Relaxed structures from a DFT study of the reaction CO* → C* + O* on Ir(111) precovered with 3.9 C per nm²

They can include metastable forms and reference structures, such as a clean host or a free molecule. Learned potentials proposed many of the starting structures, and made any amorphous part.

A slab (C4Ir96), relaxed in rev-vdW-DF2 with the first 64 atoms held:
100
Lattice="10.9144 0 0 -5.4572 9.4522 0 0 0 27.5" pbc="T T F"
Ir 1.364 0.788 6
Ir 4.093 0.788 6
Ir 6.822 0.788 6
Ir 9.55 0.788 6
Ir 0 3.151 6
Ir 2.729 3.151 6
Ir 5.457 3.151 6
Ir 8.186 3.151 6
Ir -1.364 5.514 6
Ir 1.364 5.514 6
Ir 4.093 5.514 6
Ir 6.822 5.514 6
Ir -2.729 7.877 6
Ir 0 7.877 6
Ir 2.729 7.877 6
Ir 5.457 7.877 6
Ir 0 0 8.228
Ir 2.729 0 8.228
Ir 5.457 0 8.228
Ir 8.186 0 8.228
Ir -1.364 2.363 8.228
Ir 1.364 2.363 8.228
Ir 4.093 2.363 8.228
Ir 6.822 2.363 8.228
Ir -2.729 4.726 8.228
Ir 0 4.726 8.228
Ir 2.729 4.726 8.228
Ir 5.457 4.726 8.228
Ir -4.093 7.089 8.228
Ir -1.364 7.089 8.228
Ir 1.364 7.089 8.228
Ir 4.093 7.089 8.228
Ir 0 1.575 10.456
Ir 2.729 1.575 10.456
Ir 5.457 1.575 10.456
Ir 8.186 1.575 10.456
Ir -1.364 3.938 10.456
Ir 1.364 3.938 10.456
Ir 4.093 3.938 10.456
Ir 6.822 3.938 10.456
Ir -2.729 6.301 10.456
Ir 0 6.301 10.456
Ir 2.729 6.301 10.456
Ir 5.457 6.301 10.456
Ir -4.093 8.665 10.456
Ir -1.364 8.665 10.456
Ir 1.364 8.665 10.456
Ir 4.093 8.665 10.456
Ir 1.364 0.788 12.684
Ir 4.093 0.788 12.684
Ir 6.822 0.788 12.684
Ir 9.55 0.788 12.684
Ir 0 3.151 12.684
Ir 2.729 3.151 12.684
Ir 5.457 3.151 12.684
Ir 8.186 3.151 12.684
Ir -1.364 5.514 12.684
Ir 1.364 5.514 12.684
Ir 4.093 5.514 12.684
Ir 6.822 5.514 12.684
Ir -2.729 7.877 12.684
Ir 0 7.877 12.684
Ir 2.729 7.877 12.684
Ir 5.457 7.877 12.684
Ir 8.192 0.002 14.868
Ir -1.34 2.36 14.932
Ir 1.363 2.366 14.87
Ir 4.085 2.363 14.892
Ir 6.837 2.353 14.896
Ir -2.723 4.732 14.904
Ir 0.003 4.716 14.878
Ir 2.715 4.71 14.909
Ir 5.473 4.732 14.902
Ir -4.09 7.09 14.862
Ir -1.364 7.083 14.909
Ir 1.382 7.077 14.922
Ir 4.099 7.101 14.904
Ir -5.454 9.447 14.916
Ir -2.732 9.442 14.918
Ir 0.015 9.449 14.889
Ir -0.004 1.53 17.148
Ir 5.436 1.595 17.074
Ir 4.136 3.944 17.077
Ir 6.812 3.879 17.084
Ir -2.698 6.277 17.133
Ir 2.766 6.258 17.071
Ir 4.113 8.637 17.141
Ir -4.079 8.679 17.145
Ir -1.3 8.688 17.09
Ir 2.824 1.518 17.152
Ir 8.184 1.636 17.17
Ir -1.44 3.931 17.169
Ir 5.395 6.25 17.166
Ir -0.005 6.373 17.163
Ir 1.315 8.636 17.158
Ir 1.414 3.954 17.254
C 1.407 2.221 18.245
C -0.094 4.796 18.25
C 6.821 7.059 18.211
C 2.727 9.448 18.217
